Relaxed point defects in CsS (Immm)

Each is one defect in a periodic cell, named by the atoms that it adds and removes. Nearby atoms may have rearranged, and its site needn't be the most stable one. Unless it was free, the lattice is the bulk crystal's, which may come from another functional.

One interstitial H atom (Cs24HS24, charge +1), loosely relaxed in r2SCAN+rVV10:
49
Lattice="0 -8.8208 7.3872 0 -8.8208 -7.3872 15.2721 0 0" pbc="T T T"
H 1.352 -8.84 -5.217
S 0.02 -8.815 -4.87
S 4.952 -8.82 -4.741
S 10.233 -8.818 -4.75
Cs 12.589 -11.056 -3.682
Cs 7.62 -10.904 -3.705
Cs 7.619 -6.737 -3.703
Cs 12.586 -6.583 -3.678
Cs 2.713 -11.124 -3.617
Cs 2.704 -6.525 -3.616
S 0.068 -8.829 -2.81
S 5.032 -8.822 -2.637
S 10.213 -8.822 -2.644
S 7.626 -13.204 -1.052
S 12.707 -13.176 -1.054
S 12.706 -4.462 -1.053
S 7.626 -4.434 -1.052
S 2.555 -13.207 -1.022
S 2.553 -4.431 -1.024
Cs 15.248 -15.249 -0.179
Cs 15.245 -2.391 -0.174
Cs 5.111 -15.347 -0.026
Cs 10.157 -15.337 -0.033
Cs 0.002 -11.137 0.048
Cs 10.144 -11.111 0.039
Cs 0.001 -6.504 0.046
Cs 10.142 -6.531 0.037
Cs 5.11 -2.294 -0.025
Cs 10.156 -2.305 -0.03
Cs 5.11 -11.121 0.054
Cs 5.109 -6.519 0.05
S 12.731 -13.258 1.045
S 12.73 -4.388 1.046
S 2.522 -13.293 1.075
S 7.631 -13.254 1.053
S 2.521 -4.351 1.073
S 7.63 -4.391 1.053
S 0 -8.819 2.619
S 5.096 -8.818 2.648
S 10.171 -8.82 2.649
Cs 2.565 -10.908 3.686
Cs 7.636 -10.936 3.7
Cs 12.7 -10.913 3.679
Cs 2.565 -6.734 3.688
Cs 7.636 -6.706 3.702
Cs 12.699 -6.729 3.682
S 15.268 -8.822 4.72
S 5.092 -8.822 4.75
S 10.178 -8.823 4.751

One interstitial H atom (Cs24HS24, charge -1), loosely relaxed in r2SCAN+rVV10:
49
Lattice="0 -8.8208 7.3872 0 -8.8208 -7.3872 15.2721 0 0" pbc="T T T"
S 15.263 -8.838 -5.3
S 5.084 -8.848 -4.714
S 10.164 -8.848 -4.726
Cs 7.627 -10.96 -3.681
Cs 2.351 -10.823 -3.652
Cs 12.901 -10.824 -3.663
Cs 2.356 -6.857 -3.653
Cs 12.896 -6.856 -3.665
Cs 7.627 -6.742 -3.681
H 15.257 -8.835 -3.566
S 5.095 -8.85 -2.612
S 10.158 -8.85 -2.625
S 15.256 -8.834 -1.959
S 7.641 -13.297 -1.055
S 7.652 -4.412 -1.051
S 2.647 -13.238 -1.019
S 12.639 -13.238 -1.03
S 2.656 -4.447 -1.009
S 12.652 -4.443 -1.021
Cs 0.006 -15.259 -0.11
Cs 0.017 -2.424 -0.095
Cs 5.093 -15.416 0.035
Cs 10.192 -15.415 0.024
Cs 5.115 -11.142 -0.006
Cs 10.17 -11.139 -0.017
Cs 5.115 -6.562 -0.005
Cs 10.195 -6.562 -0.019
Cs 5.114 -2.289 0.042
Cs 10.192 -2.287 0.031
Cs 0.005 -11.279 0.2
Cs 0.016 -6.402 0.206
S 7.645 -13.287 1.048
S 2.659 -13.289 1.089
S 12.623 -13.286 1.078
S 2.671 -4.403 1.099
S 7.657 -4.435 1.054
S 12.634 -4.402 1.087
S 5.12 -8.856 2.645
S 10.183 -8.853 2.635
S 0.02 -8.846 2.676
Cs 2.565 -10.962 3.727
Cs 7.654 -10.984 3.68
Cs 12.74 -10.958 3.716
Cs 2.572 -6.742 3.725
Cs 7.651 -6.731 3.682
Cs 12.734 -6.741 3.715
S 5.136 -8.86 4.749
S 10.171 -8.856 4.739
S 0.016 -8.848 4.78

One interstitial H atom (Cs24HS24, atomic moments summing to 0.6 μB), loosely relaxed in r2SCAN+rVV10:
49
Lattice="0 -8.8208 7.3872 0 -8.8208 -7.3872 15.2721 0 0" pbc="T T T"
H 1.372 -8.826 -5.59
S 0.064 -8.82 -5.188
S 10.222 -8.819 -4.751
S 5.008 -8.82 -4.722
Cs 7.629 -10.913 -3.697
Cs 12.791 -10.916 -3.673
Cs 7.628 -6.729 -3.695
Cs 12.791 -6.727 -3.671
Cs 2.519 -10.966 -3.586
Cs 2.518 -6.679 -3.585
S 5.076 -8.824 -2.62
S 10.203 -8.822 -2.648
S 0.029 -8.824 -2.374
S 12.654 -13.184 -1.066
S 12.651 -4.455 -1.066
S 2.6 -13.218 -1.02
S 7.62 -13.221 -1.045
S 2.599 -4.421 -1.021
S 7.619 -4.418 -1.045
Cs 15.242 -15.204 -0.194
Cs 15.241 -2.438 -0.19
Cs 5.098 -15.357 0.018
Cs 10.162 -15.345 -0.004
Cs 5.094 -11.115 0.034
Cs 10.149 -11.101 0.007
Cs 5.093 -6.527 0.03
Cs 10.147 -6.541 0.005
Cs 5.096 -2.285 0.021
Cs 10.161 -2.297 -0.001
Cs 15.27 -11.152 0.072
Cs 15.269 -6.49 0.068
S 12.676 -13.243 1.039
S 12.675 -4.402 1.039
S 2.564 -13.281 1.083
S 7.63 -13.237 1.059
S 2.563 -4.365 1.082
S 7.628 -4.408 1.059
S -0.001 -8.819 2.631
S 10.163 -8.819 2.646
S 5.096 -8.819 2.657
Cs 2.555 -10.921 3.695
Cs 7.632 -10.94 3.705
Cs 12.705 -10.923 3.676
Cs 2.555 -6.72 3.697
Cs 7.632 -6.702 3.708
Cs 12.704 -6.718 3.678
S 10.173 -8.823 4.75
S 15.263 -8.822 4.734
S 5.094 -8.823 4.761
